Relaxed structures: F-43m GaP(110) on C2/m Sc2Si2O7(110)

5 cells of GaP(110) on 4 of Sc2Si2O7(110), with [1-12] along [1-12]; the film is strained by −0.4% and −4.5% in the plane and +1.5% along its normal. The learned potential PET-MAD placed the film on the substrate, for up to three pairs of terminations. DFT then relaxed up to 6 Å on each side of the interface, with the rest of the substrate held and the rest of the film rigid, and the same atoms of each slab alone.

The interface (50 Ga, 112 O, 50 P, 32 Sc and 32 Si atoms), relaxed in r2SCAN+rVV10:
276
Lattice="3.9645 5.3045 0 -10.7951 10.609 0 0 0 53.76" pbc="T T F"
O -0.397 2.594 7.384
O -5.794 7.899 7.384
O -1.113 7.899 7.384
O -6.511 13.203 7.384
O -2.771 5.593 7.619
O 1.91 5.593 7.619
O -8.168 10.897 7.619
O -3.487 10.897 7.619
Sc -3.654 3.838 8.055
Sc 1.027 3.838 8.055
Sc -9.052 9.142 8.055
Sc -4.371 9.142 8.055
Si -1.297 1.568 8.265
Si -6.694 6.873 8.265
Si -2.013 6.873 8.265
Si -7.411 12.177 8.265
O -2.403 2.558 9.032
O -7.801 7.863 9.032
O -3.12 7.863 9.032
O -8.517 13.167 9.032
O -0.331 1.012 9.466
O -5.728 6.317 9.466
O -1.047 6.317 9.466
O -6.445 11.621 9.466
O 0.387 4.141 9.919
O -5.011 9.445 9.919
O -0.33 9.445 9.919
O -5.727 14.75 9.919
Si -5.184 5.325 10.611
Si -0.503 5.325 10.611
Si -10.581 10.63 10.611
Si -5.9 10.63 10.611
Sc -2.885 2.886 11.05
Sc 1.796 2.886 11.05
Sc -8.283 8.191 11.05
Sc -3.602 8.191 11.05
O -1.765 4.656 11.392
O 2.916 4.656 11.392
O -7.163 9.961 11.392
O -2.482 9.961 11.392
O -4.266 6.282 11.561
O 0.415 6.282 11.561
O -9.664 11.587 11.561
O -4.983 11.587 11.561
O -1.488 2.13 12.542
O 0.66 3.803 12.543
O -6.885 7.435 12.542
O -2.204 7.435 12.542
O -4.738 9.108 12.543
O -0.057 9.108 12.543
O -7.602 12.739 12.542
O -5.454 14.412 12.543
Sc -2.866 5.504 12.973
Sc 1.815 5.504 12.973
Sc -8.264 10.809 12.973
Sc -3.583 10.808 12.973
Si -0.559 3.158 13.407
Si -5.956 8.462 13.407
Si -1.275 8.462 13.407
Si -6.673 13.767 13.407
O -1.488 4.277 14.147
O 3.193 4.277 14.147
O -6.885 9.582 14.147
O -2.204 9.582 14.147
O 0.191 2.305 14.547
O -5.207 7.609 14.547
O -0.526 7.609 14.547
O -5.923 12.914 14.547
O -3.528 5.636 14.947
O 1.153 5.636 14.947
O -8.926 10.941 14.947
O -4.245 10.941 14.947
Si 0.941 1.452 15.688
Si -4.457 6.756 15.688
Si 0.224 6.756 15.688
Si -5.173 12.061 15.688
Sc -2.15 4.41 16.121
Sc 2.531 4.41 16.121
Sc -7.547 9.714 16.121
Sc -2.866 9.714 16.121
O -0.278 0.806 16.552
O -5.675 6.11 16.552
O -0.994 6.11 16.552
O -3.528 7.783 16.553
O 1.153 7.783 16.553
O -6.392 11.415 16.552
O -8.926 13.088 16.553
O -4.245 13.088 16.553
O -0.771 3.63 17.63
O -3.305 5.303 17.631
O 1.376 5.303 17.631
O -6.169 8.935 17.63
O -1.488 8.935 17.63
O -8.702 10.608 17.631
O -4.021 10.608 17.631
O -6.885 14.239 17.63
Sc -1.433 1.7 18.061
Sc -6.831 7.004 18.061
Sc -2.15 7.004 18.061
Sc -7.547 12.308 18.061
Si -4.523 4.657 18.495
Si 0.158 4.657 18.495
Si -9.921 9.962 18.495
Si -5.24 9.962 18.495
O -0.055 0.473 19.235
O -5.452 5.777 19.235
O -0.771 5.777 19.235
O -6.169 11.082 19.235
O -3.774 3.804 19.635
O 0.907 3.804 19.635
O -9.171 9.109 19.635
O -4.49 9.109 19.635
O -2.812 7.136 20.035
O 1.869 7.136 20.035
O -8.209 12.441 20.035
O -3.528 12.441 20.035
Si 1.657 2.951 20.776
Si -3.74 8.256 20.776
Si 0.941 8.256 20.776
Si -4.457 13.56 20.776
Sc -1.433 5.91 21.209
Sc 3.248 5.91 21.209
Sc -6.831 11.214 21.209
Sc -2.15 11.214 21.209
O 0.436 2.306 21.633
O -2.084 3.963 21.642
O 2.595 3.977 21.641
O -4.957 7.62 21.649
O -0.271 7.594 21.621
O -2.808 9.265 21.649
O -7.489 9.267 21.651
O -5.674 12.934 21.665
O -4.707 5.132 22.516
O -5.482 10.441 22.632
O -0.069 5.168 22.656
O -7.975 12.109 22.701
O -2.524 6.757 22.803
O 2.171 6.771 22.752
O -10.134 10.436 22.815
O -3.291 12.072 22.773
Sc -6.103 8.493 23.145
Sc -1.362 8.522 23.097
Sc -0.668 3.215 23.157
Sc -6.854 13.806 23.194
Si -3.795 6.041 23.521
Si 0.906 6.13 23.554
Si -4.568 11.428 23.555
Si -9.167 11.478 23.622
O 0.791 2.1 24.294
O -4.708 7.132 24.314
O 0.15 7.379 24.273
O -5.475 12.545 24.338
O -3.283 4.853 24.513
O 1.502 5.051 24.595
O -3.987 10.39 24.641
O -8.328 10.686 24.751
O -6.763 8.569 25.136
O -1.919 8.821 25.057
O -1.19 3.452 25.229
O -7.504 13.91 25.287
Si -2.211 4.642 25.724
Si 2.463 4.621 25.828
Si -3.092 9.71 25.79
O -1.449 6.012 25.932
Si -7.696 9.716 25.878
O -0.456 0.481 26.146
Sc -0.579 7.746 26.147
Sc -5.363 7.436 26.218
Sc 0.197 2.338 26.273
Sc -6.064 12.767 26.309
O -3.998 8.763 26.682
O -8.905 9.041 26.677
O -6.617 10.6 26.729
O -2.32 10.835 26.657
O -3.105 4.098 26.99
O 1.371 4.203 27.002
P -8.264 12.25 28.477
P -1.186 1.638 28.56
Ga -2.904 5.279 28.62
Ga 0.998 5.386 28.578
P -0.97 6.662 28.55
P -4.59 12.035 28.557
P -4.705 6.719 28.681
Ga -6.496 10.774 28.728
Ga -2.664 10.816 28.715
Ga -10.119 10.997 28.976
Ga -0.882 7.89 30.535
P -6.527 9.291 30.521
P -2.722 9.303 30.513
Ga -4.448 13.237 30.528
Ga -1.109 2.737 30.605
P -3.001 4.016 30.578
P 0.781 4.119 30.553
Ga -4.613 7.986 30.581
Ga -8.203 13.343 30.551
P -6.264 14.661 30.584
P -1.193 1.411 32.522
Ga -2.905 5.341 32.51
Ga 0.867 5.37 32.525
P -4.751 6.707 32.528
P -1.007 6.692 32.53
Ga -6.412 10.619 32.48
Ga -2.657 10.62 32.476
Ga -10.135 10.665 32.539
P -8.241 12.021 32.491
P -4.52 11.984 32.504
Ga -1.12 2.689 34.46
P -2.97 4.048 34.459
P 0.775 4.048 34.459
Ga -4.645 7.994 34.46
Ga -0.9 7.994 34.46
P -6.495 9.353 34.459
P -2.75 9.353 34.459
Ga -8.17 13.298 34.46
Ga -4.426 13.298 34.46
P -6.276 14.657 34.459
P -1.208 1.396 36.41
Ga -2.883 5.341 36.41
Ga 0.862 5.341 36.41
P -4.733 6.7 36.41
P -0.988 6.7 36.41
Ga -10.152 10.646 36.41
Ga -6.408 10.646 36.41
Ga -2.663 10.646 36.41
P -8.258 12.005 36.41
P -4.513 12.005 36.41
Ga -1.12 2.689 38.361
P -2.97 4.048 38.361
P 0.775 4.048 38.361
Ga -4.645 7.994 38.361
Ga -0.9 7.994 38.361
P -6.495 9.353 38.361
P -2.75 9.353 38.361
Ga -8.17 13.298 38.361
Ga -4.426 13.298 38.361
P -6.276 14.657 38.361
P -1.208 1.396 40.311
Ga -2.883 5.341 40.311
Ga 0.862 5.341 40.311
P -4.733 6.7 40.311
P -0.988 6.7 40.311
Ga -10.152 10.646 40.311
Ga -6.408 10.646 40.311
Ga -2.663 10.646 40.311
P -8.258 12.005 40.311
P -4.513 12.005 40.311
Ga -1.117 2.707 42.232
Ga -4.642 8.012 42.232
Ga -0.897 8.012 42.232
Ga -8.167 13.316 42.232
Ga -4.422 13.316 42.232
P -2.967 4.073 42.278
P 0.778 4.073 42.278
P -6.492 9.377 42.278
P -2.747 9.377 42.278
P -6.272 14.682 42.278
P -1.212 1.399 44.178
P -4.737 6.703 44.178
P -0.992 6.703 44.178
P -8.262 12.008 44.178
P -4.517 12.008 44.178
Ga -2.889 5.337 44.29
Ga 0.855 5.337 44.29
Ga -10.159 10.641 44.29
Ga -6.415 10.641 44.29
Ga -2.67 10.641 44.29
Ga -1.108 3.072 45.765
Ga -8.378 8.376 45.765
Ga -4.633 8.376 45.765
Ga -0.888 8.376 45.765
Ga -8.158 13.681 45.765
P -2.971 4.225 46.391
P 0.774 4.225 46.391
P -6.496 9.529 46.391
P -2.751 9.529 46.391
P -6.276 14.834 46.391

The strained slab of F-43m GaP(110) alone (50 Ga and 50 P atoms), relaxed in r2SCAN+rVV10:
100
Lattice="3.9645 5.3045 0 -10.7951 10.609 0 0 0 32" pbc="T T F"
P -1.223 1.573 6.983
P -4.748 6.878 6.983
P -1.003 6.878 6.983
P -8.273 12.182 6.983
P -4.528 12.182 6.983
Ga -2.884 5.725 7.614
Ga 0.861 5.725 7.614
Ga -10.154 11.029 7.614
Ga -6.41 11.029 7.614
Ga -2.665 11.029 7.614
Ga -1.129 2.673 9.084
Ga -4.655 7.978 9.084
Ga -0.91 7.978 9.084
Ga -8.18 13.282 9.084
Ga -4.435 13.282 9.084
P -2.981 4.045 9.194
P 0.764 4.046 9.194
P -2.761 9.35 9.194
P -6.506 9.35 9.194
P -6.286 14.655 9.194
P -1.213 1.417 11.098
Ga -2.884 5.351 11.147
Ga 0.86 5.351 11.147
P -4.738 6.722 11.098
P -0.993 6.722 11.098
Ga -10.155 10.656 11.147
Ga -6.41 10.656 11.147
Ga -2.665 10.656 11.147
P -8.263 12.026 11.098
P -4.518 12.026 11.098
Ga -1.129 2.684 13.074
P -2.979 4.043 13.074
P 0.766 4.043 13.074
Ga -4.654 7.989 13.074
Ga -0.909 7.989 13.074
P -6.504 9.348 13.074
P -2.759 9.348 13.074
Ga -8.179 13.293 13.074
Ga -4.434 13.293 13.074
P -6.284 14.652 13.074
P -1.216 1.391 15.024
Ga -2.891 5.336 15.025
Ga 0.854 5.336 15.025
P -4.741 6.695 15.024
P -0.996 6.695 15.024
Ga -10.161 10.641 15.025
Ga -6.416 10.641 15.025
Ga -2.671 10.641 15.025
P -8.266 12 15.024
P -4.521 12 15.024
Ga -1.129 2.684 16.975
P -2.979 4.043 16.975
P 0.766 4.043 16.975
Ga -4.654 7.989 16.975
Ga -0.909 7.989 16.975
P -6.504 9.348 16.975
P -2.759 9.348 16.975
Ga -8.179 13.293 16.975
Ga -4.434 13.293 16.975
P -6.284 14.652 16.975
P -1.216 1.391 18.926
Ga -2.891 5.336 18.926
Ga 0.854 5.336 18.926
P -4.741 6.695 18.926
P -0.996 6.695 18.926
Ga -10.161 10.641 18.926
Ga -6.416 10.641 18.926
Ga -2.671 10.641 18.926
P -8.266 12 18.926
P -4.521 12 18.926
Ga -1.125 2.702 20.846
Ga -4.65 8.007 20.846
Ga -0.905 8.007 20.846
Ga -8.175 13.311 20.846
Ga -4.431 13.311 20.846
P -2.975 4.068 20.892
P 0.769 4.068 20.892
P -6.501 9.372 20.892
P -2.756 9.372 20.892
P -6.281 14.677 20.892
P -1.22 1.394 22.792
P -4.745 6.698 22.792
P -1.001 6.698 22.792
P -8.271 12.003 22.792
P -4.526 12.003 22.792
Ga -2.898 5.332 22.904
Ga 0.847 5.332 22.904
Ga -10.168 10.636 22.904
Ga -6.423 10.636 22.904
Ga -2.678 10.636 22.904
Ga -1.116 3.067 24.379
Ga -8.386 8.371 24.379
Ga -4.641 8.371 24.379
Ga -0.897 8.371 24.379
Ga -8.166 13.676 24.379
P -2.979 4.22 25.005
P 0.766 4.22 25.005
P -6.504 9.524 25.005
P -2.759 9.524 25.005
P -6.285 14.829 25.005
